Relaxed structures from a DFT study of interstitial H near the interface of Si4O5N2 on Si(001)

They can include metastable forms and reference structures, such as a clean host or a free molecule. Learned potentials proposed many of the starting structures, and made any amorphous part.

A periodic cell (H7N22O54Si154, net moment 1 μB), relaxed in r2SCAN:
237
Lattice="11.5491 0 0 0 11.5491 0 -0.5436 -0.5228 28.8671" pbc="T T T"
O 10.906 7.294 0.165
O 3.297 11.326 0.322
O 0.389 11.352 0.298
Si 10.295 11.419 0.498
Si 9.293 3.844 0.568
O 5.142 6.023 0.59
Si 4.94 11.252 0.624
Si 2.19 3.558 0.656
Si 4.565 7.534 0.651
Si 5.19 3.282 0.827
Si 9.461 7.449 1.004
Si 2.265 7.588 1.012
Si 1.839 11.352 1.119
Si 9.553 1.789 1.809
O 5.544 8.071 1.839
Si 5.464 5.236 2.036
Si 1.784 5.526 2.021
Si 9.544 9.581 1.958
Si 5.477 1.456 2.135
Si 1.829 1.827 2.232
Si 9.37 5.516 2.227
Si 5.525 9.662 2.285
Si 1.809 9.423 2.375
Si 7.575 1.72 3.261
Si 11.344 1.859 3.411
Si 7.381 5.606 3.414
Si 11.394 5.559 3.427
Si 7.607 9.653 3.387
Si 3.64 5.56 3.504
Si 11.329 9.456 3.511
Si 3.688 1.723 3.63
Si 3.679 9.566 3.737
Si 7.485 3.65 4.729
Si 7.487 7.61 4.702
Si 7.572 -0.066 4.816
Si 11.344 7.5 4.81
Si 11.352 11.448 4.782
Si 3.687 3.686 4.913
Si 11.366 3.703 4.859
Si 3.687 7.513 4.872
Si 3.63 11.447 5.051
Si 9.395 7.534 6.134
Si 9.465 -0.106 6.192
Si 1.733 3.683 6.235
Si 5.634 3.673 6.211
Si 9.398 3.701 6.16
Si 1.723 7.534 6.184
Si 5.63 7.556 6.182
Si 5.647 11.427 6.22
Si 1.656 -0.114 6.253
Si 5.638 5.626 7.548
Si 9.403 5.631 7.537
Si 1.696 9.475 7.534
Si 5.605 9.482 7.55
Si 9.429 9.479 7.51
Si 1.711 1.782 7.612
Si 5.615 1.769 7.589
Si 9.438 1.794 7.568
Si 1.731 5.629 7.576
Si 3.67 1.758 8.915
Si 7.521 1.759 8.946
Si 3.687 5.633 8.91
Si 7.519 5.635 8.95
Si 11.337 5.631 8.921
Si 3.636 9.497 8.868
Si 7.522 9.49 8.913
Si 11.342 9.486 8.901
Si 11.347 1.785 8.953
Si 3.648 7.595 10.247
Si 3.648 -0.162 10.275
Si 7.503 -0.162 10.327
Si 11.351 -0.156 10.303
Si -0.185 3.699 10.293
Si 3.676 3.68 10.258
Si 7.516 3.685 10.273
Si 7.511 7.586 10.287
Si 11.352 7.586 10.267
Si 9.429 3.647 11.619
Si 1.763 3.663 11.634
Si 5.593 3.688 11.623
Si 1.731 7.554 11.635
Si 9.444 7.608 11.633
Si 5.558 7.668 11.621
Si 1.746 -0.153 11.663
Si 5.539 -0.163 11.675
Si 9.438 -0.156 11.684
Si 9.474 5.615 12.847
Si 5.534 5.695 12.847
Si 5.561 1.766 13.015
Si 1.745 5.592 12.962
Si 1.758 9.472 13.025
Si 1.738 1.76 13.057
Si 9.437 1.761 13.055
Si 5.563 9.524 13.134
Si 9.413 9.496 13.081
Si 7.51 5.772 14.048
Si -0.22 5.439 14.255
Si 3.692 5.665 14.303
Si -0.191 1.707 14.441
Si 7.476 1.722 14.385
Si 3.673 1.836 14.429
Si -0.172 9.421 14.385
Si 7.518 9.625 14.527
Si 3.543 9.466 14.656
Si 7.33 3.854 15.293
Si -0.104 7.367 15.53
Si 7.543 7.546 15.597
H 2.248 9.303 15.596
Si -0.173 -0.24 15.808
Si 3.743 -0.034 15.845
Si -0.266 3.609 15.838
Si 3.603 3.814 15.755
Si 3.766 7.414 15.911
Si 7.623 -0.014 16.066
Si 9.069 3.857 16.758
Si 5.626 4.43 16.81
Si 9.506 7.084 16.779
Si 1.695 6.856 16.947
Si 1.744 0.215 17.037
Si 5.814 6.776 16.962
H 1.659 1.71 17.076
Si 1.693 4.364 17.081
Si 5.588 -0.031 17.326
N 9.293 5.429 17.416
Si 9.692 -0.044 17.48
O 8.309 2.763 17.798
O 1.372 7.83 18.239
O 5.358 10.113 18.212
O 6.04 3.946 18.36
N 9.779 7.632 18.422
O 10.25 1.114 18.537
N 5.662 1.341 18.456
O 6.29 6.963 18.523
O 9.478 10.232 18.466
Si 6.909 2.598 18.628
O 1.983 3.703 18.565
Si 9.704 6.004 18.954
Si 1.845 -0.053 19.37
Si 9.39 8.934 19.428
O 11.135 5.437 19.467
N 3.561 -0.105 19.629
O 3.415 8.665 19.568
Si 4.427 9.938 19.558
Si 1.806 8.37 19.694
Si 4.543 1.317 19.812
Si 7.143 7.058 19.9
Si 10.868 1.32 20.045
N 1.046 1.485 19.973
Si 1.924 3.034 20.047
N 7.802 8.662 20.02
O 7.409 2.322 20.133
N 8.488 5.919 20.131
N 1.184 9.988 20.058
N 3.486 2.522 20.588
O 1.355 7.1 20.691
O 7.56 -0.304 20.815
Si 0.445 5.699 20.827
O 10.372 9.021 20.771
O 5.414 9.7 20.816
O 10.6 -0.01 20.917
O 10.144 2.5 20.898
H 6.147 6.833 20.948
O 1.326 4.293 20.987
Si 7.018 9.741 21.076
Si -0.103 10.192 21.187
Si 7.051 1.181 21.253
N 5.37 1.155 21.366
Si 9.013 5.641 21.739
N 10.747 5.867 22.037
H 2.903 0.521 22.103
Si 3.88 1.611 22.091
O 8.621 4.153 22.233
Si 9.255 2.671 22.269
O 8.004 1.645 22.473
O 8.097 6.692 22.565
O 7.317 9.269 22.61
O 0.541 10.373 22.676
Si 7.227 7.815 23.324
O 5.638 7.429 23.371
O 10.186 2.453 23.562
O 3.944 2.054 23.66
H 1.247 4.724 23.744
Si 10.956 6.163 23.725
O 10.795 7.748 24.074
Si 1.007 10.893 24.168
H 7.07 4.381 24.339
N 0.857 5.464 24.314
O 3.222 8.094 24.339
O 2.515 -0.066 24.378
O 9.643 5.535 24.466
O 0.055 0.558 24.634
Si 4.703 7.515 24.69
Si 3.578 1.043 24.925
Si 10.487 1.675 24.943
N 7.831 7.75 24.927
N 0.874 9.487 25.131
N 7.104 4.953 25.171
Si 8.379 6.087 25.323
Si 10.9 8.759 25.346
O 4.913 0.275 25.427
O 4.595 6.029 25.374
O 9.784 9.921 25.43
Si 2.193 8.505 25.546
O 9.204 0.93 25.596
N 5.373 8.622 25.824
O 10.998 2.792 25.981
Si 1.345 5.552 25.969
Si 7.055 8.835 26.039
N 7.268 10.557 26.025
O 3.023 1.951 26.144
Si 5.727 5.146 26.168
O 1.806 7.08 26.22
Si 8.896 11.024 26.239
O 2.472 4.473 26.398
Si 5.929 -0.077 26.659
O 10.874 7.919 26.723
O 2.955 9.385 26.657
N 5.091 3.674 26.796
N 8.863 6.157 26.948
Si 3.397 3.29 27.019
N 0 5.261 27.013
Si 4.449 9.105 27.175
O 6.489 1.301 27.306
Si -0.4 3.621 27.352
O 6.286 6.038 27.418
Si 10.452 6.515 27.428
O 7.448 8.385 27.557
O 9.222 11.021 27.832
Si 6.074 2.756 27.93
N 5.096 10.542 27.884
Si 7.618 6.798 27.951
O 0.718 2.833 28.201
O 4.369 7.89 28.221
O 9.885 3.599 28.324
O 7.426 3.454 28.477
H 1.201 7.311 28.525
N 3.185 2.989 28.734

A periodic cell (H7N22O54Si154, net moment 1 μB), relaxed in r2SCAN:
237
Lattice="11.5491 0 0 0 11.5491 0 -0.5436 -0.5228 28.8671" pbc="T T T"
O 10.911 7.296 0.166
O 3.308 11.328 0.319
O 0.399 11.354 0.293
Si 10.304 11.419 0.495
Si 9.298 3.846 0.57
O 5.151 6.025 0.586
Si 4.574 7.536 0.647
Si 4.95 11.254 0.622
Si 2.197 3.558 0.65
Si 5.2 3.284 0.824
Si 9.466 7.451 1.006
Si 2.275 7.589 1.007
Si 1.849 11.353 1.114
Si 9.564 1.79 1.806
O 5.559 8.073 1.831
Si 5.474 5.238 2.032
Si 1.795 5.528 2.013
Si 9.554 9.583 1.956
Si 5.49 1.458 2.131
Si 1.84 1.828 2.227
Si 9.377 5.518 2.228
Si 5.538 9.664 2.28
Si 1.822 9.424 2.37
Si 7.588 1.722 3.258
Si 11.357 1.861 3.404
Si 7.39 5.608 3.414
Si 11.407 5.562 3.418
Si 7.619 9.655 3.384
Si 3.651 5.562 3.498
Si 11.344 9.456 3.505
Si 3.701 1.726 3.624
Si 3.692 9.567 3.731
Si 7.5 3.652 4.727
Si 7.502 7.613 4.7
Si 7.587 -0.064 4.812
Si 11.385 3.708 4.848
Si 11.361 7.501 4.804
Si 11.37 11.448 4.772
Si 3.704 3.689 4.907
Si 3.702 7.514 4.866
Si 3.646 11.448 5.044
Si 9.423 3.708 6.149
Si 9.413 7.536 6.128
Si 1.672 -0.113 6.244
Si 9.485 -0.105 6.179
Si 1.75 3.687 6.227
Si 5.649 3.675 6.208
Si 1.74 7.536 6.179
Si 5.644 7.559 6.178
Si 5.663 11.429 6.214
Si 9.47 1.799 7.547
Si 5.654 5.63 7.545
Si 9.426 5.634 7.531
Si 1.714 9.478 7.528
Si 5.624 9.484 7.545
Si 9.452 9.483 7.5
Si 1.731 1.784 7.6
Si 5.634 1.77 7.584
Si 1.75 5.631 7.57
Si 3.685 1.759 8.909
Si 7.559 1.767 8.914
Si 11.373 1.784 8.944
Si 3.703 5.637 8.908
Si 7.542 5.636 8.94
Si 11.36 5.636 8.919
Si 3.655 9.501 8.863
Si 7.548 9.494 8.899
Si 11.364 9.491 8.896
Si 3.669 7.601 10.245
Si -0.163 -0.153 10.301
Si 3.672 -0.159 10.272
Si 7.547 -0.143 10.291
Si -0.167 3.698 10.282
Si 3.692 3.68 10.251
Si 7.54 3.679 10.254
Si -0.168 7.593 10.266
Si 7.542 7.588 10.273
Si 5.594 -0.125 11.627
Si 9.446 3.643 11.606
Si 1.775 3.666 11.624
Si 5.617 3.684 11.601
Si 1.754 7.567 11.645
Si 9.472 7.605 11.628
Si 5.592 7.671 11.598
Si 1.775 -0.159 11.677
Si 9.468 -0.154 11.671
Si 9.489 5.607 12.839
Si 5.558 5.69 12.813
Si 5.562 1.777 13.013
Si 9.439 1.758 13.044
Si 1.749 5.594 12.95
Si 1.749 1.767 13.053
Si 1.815 9.473 13.067
Si 9.466 9.498 13.071
Si 5.656 9.564 13.063
Si 7.519 5.772 14.031
Si -0.209 5.421 14.248
Si 3.716 5.682 14.256
Si -0.189 1.697 14.425
Si 7.479 1.729 14.379
Si 3.667 1.863 14.445
Si -0.132 9.426 14.402
Si 3.764 9.561 14.453
Si 7.571 9.638 14.508
Si 7.318 3.862 15.282
Si -0.164 7.355 15.507
Si 4.147 7.558 15.6
Si 7.562 7.553 15.565
Si -0.184 -0.236 15.815
Si 3.735 -0.057 15.82
Si -0.292 3.585 15.828
Si 3.589 3.872 15.763
Si 7.622 -0.009 16.058
H 2.799 7.206 16.593
Si 9.048 3.855 16.752
Si 5.623 4.46 16.799
Si 9.478 7.079 16.773
Si 5.888 6.793 16.948
Si 1.742 0.162 17.043
H 1.716 1.66 17.067
Si 1.631 4.319 17.096
Si 1.378 6.762 17.097
Si 5.577 -0.038 17.314
N 9.285 5.421 17.42
Si 9.676 -0.041 17.482
O 8.29 2.756 17.788
O 5.344 10.106 18.199
O 6.028 3.951 18.346
O 1.213 7.836 18.323
N 5.643 1.337 18.445
N 9.748 7.63 18.416
O 10.238 1.117 18.539
O 6.286 6.979 18.53
O 9.471 10.233 18.47
Si 6.888 2.598 18.616
O 1.961 3.656 18.565
Si 9.692 6.005 18.955
Si 1.833 -0.067 19.387
Si 9.378 8.934 19.428
O 11.134 5.46 19.474
O 3.374 8.658 19.525
Si 4.407 9.921 19.538
N 3.551 -0.117 19.625
Si 1.772 8.37 19.74
Si 4.531 1.305 19.808
Si 7.14 7.057 19.908
Si 10.851 1.314 20.048
N 1.03 1.465 19.983
N 7.795 8.661 20.029
O 7.389 2.32 20.122
Si 1.908 3.013 20.056
N 8.484 5.914 20.138
N 1.178 9.991 20.105
N 3.473 2.508 20.588
O 1.368 7.086 20.74
O 7.537 -0.31 20.806
Si 0.439 5.692 20.845
O 10.366 9.015 20.77
O 5.392 9.674 20.798
O 10.567 -0.013 20.921
O 10.134 2.502 20.897
O 1.311 4.278 20.986
H 6.144 6.825 20.954
Si 6.995 9.736 21.073
Si 7.039 1.178 21.244
Si -0.129 10.197 21.208
N 5.359 1.145 21.36
Si 9.006 5.637 21.746
N 10.739 5.857 22.046
H 2.898 0.506 22.105
Si 3.872 1.6 22.09
O 8.61 4.149 22.24
Si 9.245 2.667 22.27
O 7.995 1.639 22.462
O 8.094 6.695 22.567
O 7.293 9.27 22.61
O 0.502 10.387 22.699
Si 7.219 7.815 23.326
O 5.633 7.42 23.373
O 10.178 2.444 23.56
O 3.939 2.049 23.656
Si 10.955 6.159 23.732
H 1.232 4.705 23.757
O 10.8 7.746 24.077
Si 0.998 10.9 24.184
H 7.069 4.384 24.34
N 0.858 5.461 24.316
O 3.221 8.097 24.339
O 2.51 -0.066 24.38
O 9.64 5.534 24.469
O 0.059 0.571 24.659
Si 4.7 7.514 24.692
Si 3.576 1.041 24.925
Si 10.48 1.681 24.95
N 7.831 7.753 24.926
N 0.873 9.49 25.138
N 7.102 4.958 25.171
Si 8.378 6.089 25.326
Si 10.9 8.76 25.347
O 4.913 0.274 25.423
O 4.591 6.031 25.38
O 9.785 9.924 25.425
Si 2.193 8.509 25.548
O 9.199 0.932 25.599
N 5.374 8.625 25.821
O 10.983 2.807 25.981
Si 1.348 5.554 25.971
Si 7.055 8.836 26.038
N 7.27 10.558 26.022
O 3.026 1.954 26.142
Si 5.727 5.149 26.17
O 1.806 7.083 26.218
Si 8.896 11.023 26.239
O 2.475 4.474 26.399
Si 5.931 -0.076 26.655
O 10.872 7.923 26.726
O 2.957 9.388 26.657
N 5.095 3.675 26.793
N 8.865 6.16 26.95
Si 3.402 3.291 27.018
N 0.004 5.266 27.015
Si 4.452 9.108 27.173
O 6.492 1.303 27.299
Si -0.396 3.627 27.355
O 6.289 6.04 27.418
Si 10.454 6.517 27.43
O 7.449 8.387 27.556
O 9.228 11.017 27.83
Si 6.081 2.758 27.926
N 5.101 10.544 27.881
Si 7.621 6.801 27.953
O 0.728 2.834 28.192
O 4.374 7.892 28.217
O 9.898 3.609 28.338
O 7.437 3.451 28.469
H 1.21 7.313 28.521
N 3.193 2.989 28.731

A periodic cell (H7N22O54Si154, charge -1), relaxed in r2SCAN:
237
Lattice="11.5491 0 0 0 11.5491 0 -0.5436 -0.5228 28.8671" pbc="T T T"
O 10.915 7.301 0.167
O 3.303 11.332 0.306
O 0.4 11.36 0.28
Si 10.306 11.425 0.498
Si 9.299 3.846 0.569
O 5.134 6.03 0.577
Si 4.565 7.543 0.642
Si 4.945 11.26 0.622
Si 2.2 3.562 0.651
Si 5.202 3.287 0.827
Si 9.47 7.458 1.011
Si 2.268 7.601 1.007
Si 1.847 11.362 1.109
Si 9.559 1.794 1.806
O 5.558 8.083 1.816
Si 5.467 5.247 2.026
Si 1.79 5.535 2.006
Si 9.551 9.593 1.959
Si 5.485 1.461 2.131
Si 1.835 1.834 2.224
Si 9.373 5.522 2.224
Si 5.533 9.671 2.278
Si 1.815 9.436 2.37
Si 7.581 1.733 3.255
Si 11.352 1.867 3.402
Si 7.379 5.624 3.4
Si 11.404 5.572 3.41
Si 7.613 9.667 3.383
Si 3.643 5.57 3.492
Si 11.338 9.469 3.51
Si 3.694 1.735 3.623
Si 3.686 9.577 3.729
Si 7.48 3.67 4.714
Si 7.493 7.623 4.695
Si 7.579 -0.052 4.813
Si 11.36 -0.087 4.78
Si 11.374 3.719 4.84
Si 11.352 7.507 4.8
Si 3.689 3.7 4.904
Si 3.691 7.523 4.863
Si 3.638 -0.091 5.045
Si 9.402 3.732 6.127
Si 9.405 7.547 6.122
Si 5.653 -0.107 6.218
Si 9.472 -0.086 6.188
Si 1.735 3.698 6.226
Si 5.633 3.69 6.204
Si 1.73 7.546 6.178
Si 5.633 7.57 6.174
Si 1.664 -0.102 6.251
Si 9.441 1.84 7.532
Si 5.636 5.641 7.542
Si 9.41 5.646 7.526
Si 1.704 9.485 7.529
Si 5.61 9.494 7.542
Si 9.44 9.491 7.492
Si 1.714 1.8 7.604
Si 5.614 1.789 7.582
Si 1.734 5.642 7.569
Si 3.67 1.771 8.914
Si 7.538 1.799 8.909
Si 11.335 1.821 8.923
Si 3.688 5.647 8.909
Si 7.525 5.65 8.935
Si 11.342 5.651 8.915
Si 3.643 9.51 8.865
Si 7.539 9.505 8.886
Si 11.346 9.506 8.889
Si 3.65 -0.151 10.278
Si 7.534 -0.127 10.263
Si 11.34 -0.115 10.26
Si -0.184 3.721 10.29
Si 3.675 3.694 10.262
Si 7.51 3.706 10.269
Si -0.189 7.606 10.262
Si 3.654 7.608 10.251
Si 7.522 7.601 10.268
Si 1.717 -0.121 11.63
Si 5.589 -0.115 11.614
Si 1.76 3.687 11.639
Si 5.589 3.714 11.633
Si 9.425 3.654 11.613
Si 1.738 7.574 11.638
Si 9.449 7.611 11.624
Si 5.577 7.673 11.602
Si 9.443 -0.153 11.657
Si 9.465 5.619 12.85
Si 5.519 5.724 12.867
Si 1.736 1.772 13.048
Si 5.552 1.773 13.004
Si 9.432 1.752 13.033
Si 1.744 5.617 12.974
Si 1.731 9.526 12.989
Si 5.653 9.585 13.037
Si 9.433 9.499 13.069
Si 7.499 5.765 14.063
Si 3.677 9.848 14.217
Si -0.227 5.43 14.261
Si 3.673 5.704 14.341
Si -0.2 1.694 14.421
Si 7.475 1.713 14.364
Si 3.666 1.881 14.427
Si -0.164 9.409 14.396
Si 7.541 9.617 14.518
Si 7.315 3.829 15.289
Si -0.133 7.351 15.542
H 3.664 8.667 15.494
Si 7.501 7.537 15.614
Si -0.196 -0.25 15.802
Si 3.724 0.007 15.801
Si -0.292 3.582 15.833
Si 3.569 3.842 15.764
Si 7.615 -0.027 16.049
Si 3.705 7.217 16.157
Si 9.05 3.84 16.755
Si 5.619 4.388 16.811
Si 9.472 7.065 16.786
Si 1.728 0.171 17.026
Si 5.822 6.704 17.016
Si 1.584 6.784 17.03
H 1.649 1.667 17.076
Si 1.636 4.335 17.094
Si 5.574 -0.063 17.296
N 9.279 5.406 17.432
Si 9.676 -0.06 17.476
O 8.306 2.735 17.8
O 5.333 10.08 18.184
O 1.288 7.809 18.293
O 6.022 3.895 18.366
N 9.766 7.608 18.431
O 10.242 1.092 18.542
N 5.659 1.294 18.451
O 9.472 10.214 18.471
Si 6.903 2.557 18.619
O 1.962 3.661 18.568
O 6.307 6.901 18.569
Si 9.705 5.981 18.962
Si 1.838 -0.081 19.367
Si 9.389 8.915 19.431
O 11.138 5.423 19.484
Si 4.415 9.906 19.537
N 3.554 -0.135 19.626
O 3.394 8.637 19.559
Si 1.787 8.349 19.722
Si 4.541 1.282 19.804
Si 7.16 7.026 19.933
Si 10.86 1.298 20.044
N 1.039 1.453 19.977
Si 1.917 3.002 20.048
N 7.805 8.638 20.031
O 7.405 2.289 20.128
N 1.181 9.971 20.083
N 8.503 5.893 20.155
N 3.483 2.491 20.582
O 1.365 7.073 20.73
O 7.555 -0.331 20.818
Si 0.45 5.672 20.843
O 10.37 9.005 20.779
O 5.407 9.671 20.794
O 10.584 -0.025 20.925
O 10.141 2.485 20.898
O 1.328 4.263 20.996
H 6.171 6.814 20.991
Si 7.008 9.716 21.072
Si -0.113 10.182 21.198
Si 7.047 1.155 21.25
N 5.367 1.125 21.363
Si 9.024 5.618 21.758
H 2.903 0.495 22.105
Si 3.878 1.588 22.083
N 10.755 5.839 22.055
Si 9.253 2.648 22.27
O 8.622 4.131 22.253
O 8.002 1.622 22.471
O 8.112 6.675 22.583
O 7.302 9.251 22.61
O 0.525 10.376 22.689
Si 7.23 7.798 23.328
O 5.643 7.405 23.376
O 3.943 2.044 23.65
O 10.191 2.428 23.558
Si 10.966 6.152 23.737
H 1.26 4.72 23.755
O 10.802 7.74 24.075
Si 1.009 10.891 24.176
H 7.08 4.378 24.346
N 0.87 5.461 24.323
O 3.228 8.085 24.337
O 2.519 -0.073 24.379
O 9.654 5.528 24.481
O 0.068 0.558 24.657
Si 4.708 7.507 24.694
Si 3.583 1.04 24.922
Si 10.492 1.671 24.95
N 7.838 7.746 24.929
N 0.879 9.481 25.131
N 7.111 4.953 25.175
Si 8.387 6.084 25.332
Si 10.905 8.754 25.345
O 4.921 0.275 25.418
O 4.599 6.026 25.384
O 9.791 9.919 25.425
Si 2.2 8.504 25.545
O 9.209 0.925 25.599
N 5.379 8.624 25.817
O 10.994 2.801 25.977
Si 1.356 5.552 25.978
Si 7.059 8.834 26.037
N 7.274 10.555 26.018
O 3.031 1.953 26.136
Si 5.735 5.145 26.175
O 1.817 7.082 26.224
Si 8.901 11.018 26.24
O 2.483 4.472 26.399
O 2.963 9.395 26.644
Si 5.937 -0.077 26.654
O 10.88 7.917 26.722
N 5.101 3.671 26.792
Si 3.407 3.287 27.02
N 0.009 5.263 27.016
N 8.87 6.159 26.955
Si 4.455 9.11 27.169
O 6.498 1.302 27.296
Si -0.391 3.622 27.354
O 6.296 6.039 27.42
Si 10.46 6.516 27.435
O 7.451 8.387 27.555
O 9.226 11.013 27.83
Si 6.085 2.754 27.93
N 5.103 10.544 27.877
Si 7.626 6.802 27.959
O 0.736 2.833 28.186
O 4.367 7.888 28.202
O 9.899 3.601 28.329
O 7.442 3.453 28.46
H 1.206 7.332 28.52
N 3.197 2.986 28.729

A periodic cell (H7N22O54Si154, charge -1), relaxed in r2SCAN:
237
Lattice="11.5491 0 0 0 11.5491 0 -0.5436 -0.5228 28.8671" pbc="T T T"
O 10.907 7.295 0.161
O 3.302 11.324 0.315
O 0.394 11.351 0.291
Si 10.299 11.419 0.493
Si 2.194 3.557 0.646
Si 9.295 3.845 0.57
O 5.145 6.025 0.587
Si 4.57 7.537 0.647
Si 4.945 11.253 0.618
Si 5.195 3.283 0.821
Si 9.463 7.451 1.002
Si 2.27 7.589 1.01
Si 1.844 11.352 1.113
Si 9.559 1.789 1.807
O 5.554 8.074 1.83
Si 5.467 5.236 2.033
Si 1.79 5.525 2.015
Si 9.55 9.583 1.957
Si 5.484 1.457 2.129
Si 1.835 1.827 2.225
Si 9.372 5.518 2.227
Si 5.532 9.665 2.281
Si 1.816 9.425 2.374
Si 7.581 1.721 3.259
Si 11.352 1.859 3.406
Si 7.384 5.606 3.415
Si 11.4 5.559 3.422
Si 7.613 9.655 3.387
Si 3.645 5.56 3.501
Si 11.337 9.457 3.51
Si 3.694 1.724 3.625
Si 3.687 9.567 3.735
Si 7.493 3.65 4.732
Si 7.494 7.612 4.702
Si 7.58 -0.063 4.817
Si 11.354 7.499 4.808
Si 11.362 11.45 4.781
Si 3.696 3.685 4.91
Si 11.377 3.703 4.853
Si 3.696 7.513 4.871
Si 3.639 11.449 5.049
Si 9.404 7.533 6.13
Si 9.475 -0.103 6.191
Si 1.743 3.683 6.234
Si 5.639 3.673 6.213
Si 9.414 3.699 6.157
Si 1.733 7.536 6.185
Si 5.638 7.558 6.184
Si 5.655 11.43 6.222
Si 1.666 -0.112 6.254
Si 9.417 5.628 7.531
Si 1.708 9.476 7.536
Si 9.443 9.479 7.504
Si 1.722 1.784 7.614
Si 5.623 1.771 7.596
Si 9.453 1.796 7.572
Si 1.744 5.629 7.576
Si 5.646 5.627 7.551
Si 5.615 9.485 7.552
Si 3.677 1.758 8.926
Si 7.535 1.764 8.947
Si 3.695 5.641 8.918
Si 7.536 5.627 8.942
Si 11.349 5.638 8.919
Si 3.648 9.499 8.875
Si 7.541 9.491 8.905
Si 11.352 9.486 8.901
Si 11.364 1.783 8.963
Si -0.172 -0.162 10.313
Si 3.659 -0.163 10.289
Si 7.523 -0.159 10.317
Si -0.178 3.707 10.292
Si 3.685 3.686 10.263
Si 7.524 3.686 10.284
Si -0.171 7.588 10.271
Si 3.66 7.601 10.262
Si 7.528 7.579 10.267
Si 9.442 3.645 11.631
Si 1.766 3.683 11.633
Si 5.597 3.694 11.638
Si 9.457 7.601 11.613
Si 5.592 7.677 11.607
Si 1.762 -0.184 11.693
Si 5.57 -0.177 11.663
Si 9.455 -0.156 11.681
Si 1.743 7.591 11.664
Si 5.537 5.715 12.849
Si 9.486 5.621 12.851
Si 5.565 1.748 13.005
Si 1.742 1.766 13.027
Si 1.769 5.615 12.965
Si 9.45 1.754 13.071
Si 1.855 9.474 13.123
Si 5.559 9.521 13.131
Si 9.435 9.483 13.057
Si 7.517 5.777 14.049
Si -0.201 5.47 14.257
Si 3.702 5.744 14.322
Si -0.159 1.727 14.448
Si 7.474 1.726 14.386
Si 3.661 1.899 14.382
Si -0.163 9.434 14.365
Si 7.536 9.616 14.489
Si 3.722 9.664 14.628
Si 7.332 3.86 15.3
Si -0.109 7.399 15.543
Si 7.527 7.553 15.595
Si 3.616 3.856 15.71
Si -0.217 -0.23 15.791
Si -0.253 3.632 15.833
Si 3.736 7.566 15.848
Si 7.596 -0.033 16.042
Si 3.61 0.445 16.191
Si 9.076 3.866 16.76
Si 5.617 4.448 16.802
Si 9.495 7.096 16.771
Si 5.759 6.808 16.94
Si 1.713 6.871 16.932
Si 1.72 4.379 17.04
H 1.904 9.57 17.019
Si 1.702 11.044 17.048
H 3.41 1.705 17.153
Si 5.589 -0.026 17.344
N 9.301 5.439 17.412
Si 9.654 -0.042 17.459
O 8.325 2.793 17.825
O 5.365 10.092 18.2
O 6.026 3.933 18.349
O 1.374 7.67 18.334
N 9.777 7.64 18.418
O 10.216 1.114 18.519
N 5.761 1.298 18.521
O 1.965 3.715 18.533
O 6.281 6.972 18.504
O 9.473 10.235 18.458
Si 6.927 2.611 18.653
Si 9.711 6.014 18.948
Si 1.835 -0.091 19.343
Si 9.384 8.94 19.421
O 11.135 5.447 19.476
Si 4.426 9.924 19.539
N 3.56 -0.117 19.603
O 3.424 8.64 19.571
Si 1.822 8.322 19.735
Si 4.55 1.306 19.787
N 1.049 1.469 19.896
Si 7.136 7.063 19.875
Si 10.871 1.308 20.007
Si 1.926 3.021 19.997
N 7.795 8.668 20.01
N 8.487 5.926 20.123
N 1.206 9.941 20.107
O 7.415 2.379 20.177
N 3.484 2.515 20.559
O 7.557 -0.293 20.816
Si 0.452 5.679 20.833
O 1.373 7.075 20.771
O 10.354 9.021 20.776
O 5.409 9.705 20.809
O 10.623 -0.02 20.887
O 10.158 2.481 20.888
H 6.151 6.834 20.935
O 1.32 4.262 20.969
Si 7.012 9.749 21.062
Si -0.102 10.175 21.189
Si 7.042 1.194 21.251
N 5.361 1.152 21.366
Si 9.011 5.632 21.725
N 10.745 5.849 22.039
H 2.879 0.529 22.084
Si 3.867 1.612 22.065
O 8.631 4.142 22.226
Si 9.26 2.656 22.251
O 8.008 1.634 22.478
O 8.097 6.674 22.571
O 7.315 9.264 22.598
O 0.502 10.383 22.697
Si 7.229 7.811 23.309
O 5.639 7.424 23.366
O 10.194 2.438 23.549
O 3.928 2.053 23.642
H 1.263 4.733 23.736
Si 10.955 6.154 23.719
O 10.797 7.741 24.072
Si 1 10.895 24.173
H 7.073 4.382 24.334
N 0.858 5.458 24.313
O 3.223 8.091 24.336
O 2.514 -0.073 24.373
O 9.649 5.529 24.475
O 0.066 0.565 24.668
Si 4.704 7.513 24.683
Si 3.576 1.044 24.907
Si 10.485 1.677 24.939
N 7.831 7.75 24.918
N 0.874 9.485 25.133
N 7.106 4.953 25.168
Si 8.381 6.088 25.317
Si 10.901 8.755 25.34
O 4.913 0.279 25.414
O 4.596 6.029 25.372
O 9.785 9.918 25.425
Si 2.193 8.503 25.543
O 9.201 0.928 25.59
N 5.374 8.622 25.817
O 10.976 2.803 25.978
Si 1.346 5.551 25.965
Si 7.056 8.834 26.029
N 7.269 10.556 26.017
O 3.028 1.952 26.132
Si 5.729 5.146 26.163
O 1.809 7.079 26.218
Si 8.897 11.022 26.233
O 2.475 4.473 26.395
Si 5.928 -0.077 26.646
O 10.874 7.919 26.721
O 2.957 9.382 26.653
N 5.095 3.674 26.789
N 8.863 6.159 26.944
Si 3.401 3.287 27.01
N 0.003 5.263 27.011
Si 4.452 9.104 27.169
O 6.489 1.301 27.297
Si -0.4 3.624 27.35
O 6.288 6.037 27.414
Si 10.453 6.515 27.424
O 7.448 8.386 27.549
O 9.224 11.018 27.826
Si 6.078 2.755 27.924
Si 7.62 6.8 27.947
N 5.097 10.543 27.875
O 0.723 2.832 28.188
O 4.374 7.89 28.215
O 9.894 3.61 28.335
O 7.435 3.448 28.467
H 1.205 7.313 28.523
N 3.189 2.986 28.725
